Relaxed structures: I41/amd Sn(100) on Fd-3m LiGa(110)

6 cells of Sn(100) on 4 of LiGa(110), with [001] along [001]; the film is strained by −0.8% and −3.6% in the plane and +1.4% along its normal. The learned potential PET-MAD placed the film on the substrate, for up to three pairs of terminations. DFT then relaxed up to 6 Å on each side of the interface, with the rest of the substrate held and the rest of the film rigid, and the same atoms of each slab alone.

The interface (Ga48Li48Sn48), relaxed in r2SCAN+rVV10:
144
Lattice="0 6.1391 0 -17.364 0 0 0 0 35.84" pbc="T T F"
Li -15.201 2.951 6.505
Li -10.86 2.951 6.505
Li -6.519 2.951 6.505
Li -2.178 2.951 6.505
Li -13.029 4.726 6.522
Li -8.688 4.726 6.522
Li -4.347 4.726 6.522
Li -0.006 4.726 6.522
Ga -15.196 0.076 6.773
Ga -10.855 0.076 6.773
Ga -6.514 0.076 6.773
Ga -2.173 0.076 6.773
Ga -13.025 1.467 6.771
Ga -8.684 1.467 6.771
Ga -4.343 1.467 6.771
Ga -0.002 1.467 6.771
Li -15.193 1.565 8.947
Li -10.852 1.565 8.947
Li -6.511 1.565 8.947
Li -2.17 1.565 8.947
Ga -13.026 3.091 8.897
Ga -8.685 3.091 8.897
Ga -4.344 3.091 8.897
Ga -0.003 3.091 8.897
Ga -15.197 4.584 8.891
Ga -10.856 4.584 8.891
Ga -6.515 4.584 8.891
Ga -2.174 4.584 8.891
Li -13.025 6.113 8.947
Li -8.684 6.113 8.947
Li -4.343 6.113 8.947
Li -0.002 6.113 8.947
Ga -13.023 1.542 11.116
Ga -8.682 1.542 11.116
Ga -4.34 1.542 11.116
Ga 0.001 1.542 11.116
Li -15.193 3.078 11.105
Li -10.852 3.078 11.105
Li -6.511 3.078 11.105
Li -2.17 3.078 11.105
Li -13.024 4.599 11.106
Li -8.683 4.599 11.106
Li -4.342 4.599 11.106
Li -0.001 4.599 11.106
Ga -15.193 6.133 11.116
Ga -10.852 6.133 11.116
Ga -6.511 6.133 11.116
Ga -2.17 6.133 11.116
Li -17.359 0.018 13.318
Li -8.678 0.018 13.311
Li -10.863 1.518 13.31
Li -2.18 1.518 13.315
Li -15.187 1.55 13.293
Li -6.51 1.56 13.29
Ga -13.012 3.082 13.298
Ga -8.698 3.067 13.315
Ga -4.334 3.083 13.297
Ga -0.012 3.065 13.326
Ga -15.206 4.591 13.297
Ga -10.842 4.609 13.313
Ga -6.527 4.594 13.298
Ga -2.165 4.612 13.322
Li -13.032 6.116 13.293
Li -4.354 6.128 13.298
Ga -6.515 0.035 15.444
Ga -13.025 1.504 15.446
Ga -15.174 0.02 15.46
Ga -10.867 0.026 15.531
Ga -2.193 0.036 15.545
Ga -17.355 1.495 15.55
Ga -8.679 1.507 15.533
Ga -4.367 1.52 15.466
Li -15.195 3.027 15.483
Li -10.848 2.98 15.507
Li -6.529 3.032 15.496
Li -2.165 2.986 15.502
Li -13.02 4.638 15.498
Li -4.353 4.64 15.484
Li -8.694 4.7 15.51
Li -0.009 4.699 15.513
Ga -13.087 3.033 17.557
Ga -4.4 3.087 17.572
Ga -17.33 3.172 17.586
Ga -8.64 3.173 17.601
Ga -10.906 4.503 17.604
Ga -2.214 4.5 17.589
Ga -15.141 4.587 17.56
Ga -6.459 4.638 17.551
Li -12.997 0.035 17.828
Li -4.268 0.019 17.754
Li -15.279 1.505 17.764
Li -6.543 1.506 17.839
Li -10.808 1.702 18.111
Li -2.119 1.707 18.06
Li -0.054 5.941 18.104
Li -8.736 5.973 18.118
Sn -8.346 2.174 20.222
Sn -17.018 2.373 20.216
Sn -2.555 5.322 20.214
Sn -11.229 5.526 20.218
Sn -5.61 5.605 20.238
Sn -13.971 2.103 20.257
Sn -5.289 2.532 20.298
Sn -14.297 5.183 20.271
Sn -11.206 2.524 20.946
Sn -2.509 2.183 20.961
Sn -8.373 5.181 20.951
Sn -17.072 5.509 20.984
Sn -5.433 3.357 23.448
Sn -14.148 4.348 23.448
Sn -5.459 0.281 23.453
Sn -11.252 0.507 23.459
Sn -8.327 1.057 23.463
Sn -14.12 1.284 23.453
Sn -17.017 3.576 23.513
Sn -2.566 4.144 23.505
Sn -17 0.584 23.631
Sn -2.581 1 23.625
Sn -11.261 3.653 23.645
Sn -8.32 4.051 23.646
Sn -14.129 1.913 26.498
Sn -8.341 1.913 26.498
Sn -2.553 1.913 26.498
Sn -17.019 2.721 26.496
Sn -11.231 2.721 26.496
Sn -5.443 2.721 26.496
Sn -14.129 4.982 26.498
Sn -8.341 4.982 26.498
Sn -2.553 4.982 26.498
Sn -17.019 5.79 26.496
Sn -11.231 5.79 26.496
Sn -5.443 5.79 26.496
Sn -17.031 0.343 29.428
Sn -11.243 0.343 29.428
Sn -5.455 0.343 29.428
Sn -14.137 1.236 29.436
Sn -8.349 1.236 29.436
Sn -2.561 1.236 29.436
Sn -17.031 3.413 29.428
Sn -11.243 3.413 29.428
Sn -5.455 3.413 29.428
Sn -14.137 4.305 29.436
Sn -8.349 4.305 29.436
Sn -2.561 4.305 29.436

The strained slab of I41/amd Sn(100) alone (Sn48), relaxed in r2SCAN+rVV10:
48
Lattice="0 6.1391 0 -17.364 0 0 0 0 22.4" pbc="T T F"
Sn -17.028 2.586 6.845
Sn -5.446 2.595 6.846
Sn -5.447 5.665 6.843
Sn -14.133 2.124 6.889
Sn -8.339 2.117 6.885
Sn -2.556 2.105 6.881
Sn -11.236 2.566 6.859
Sn -14.133 5.194 6.888
Sn -8.339 5.186 6.885
Sn -2.556 5.174 6.881
Sn -11.235 5.636 6.856
Sn -17.028 5.655 6.851
Sn -17.029 0.412 9.706
Sn -11.238 0.421 9.702
Sn -5.449 0.406 9.702
Sn -14.133 1.145 9.719
Sn -8.342 1.151 9.718
Sn -2.557 1.158 9.72
Sn -17.029 3.481 9.701
Sn -11.238 3.491 9.704
Sn -5.449 3.475 9.704
Sn -14.134 4.215 9.718
Sn -8.342 4.22 9.718
Sn -2.557 4.227 9.72
Sn -14.132 1.912 12.681
Sn -8.344 1.912 12.681
Sn -2.556 1.912 12.681
Sn -17.023 2.72 12.68
Sn -11.235 2.72 12.68
Sn -5.447 2.72 12.68
Sn -14.132 4.981 12.681
Sn -8.344 4.981 12.681
Sn -2.556 4.981 12.681
Sn -17.023 5.79 12.68
Sn -11.235 5.79 12.68
Sn -5.447 5.79 12.68
Sn -17.034 0.342 15.612
Sn -11.246 0.342 15.612
Sn -5.458 0.342 15.612
Sn -14.14 1.235 15.619
Sn -8.352 1.235 15.619
Sn -2.564 1.235 15.619
Sn -17.034 3.412 15.612
Sn -11.246 3.412 15.612
Sn -5.458 3.412 15.612
Sn -14.14 4.305 15.619
Sn -8.352 4.305 15.619
Sn -2.564 4.305 15.619
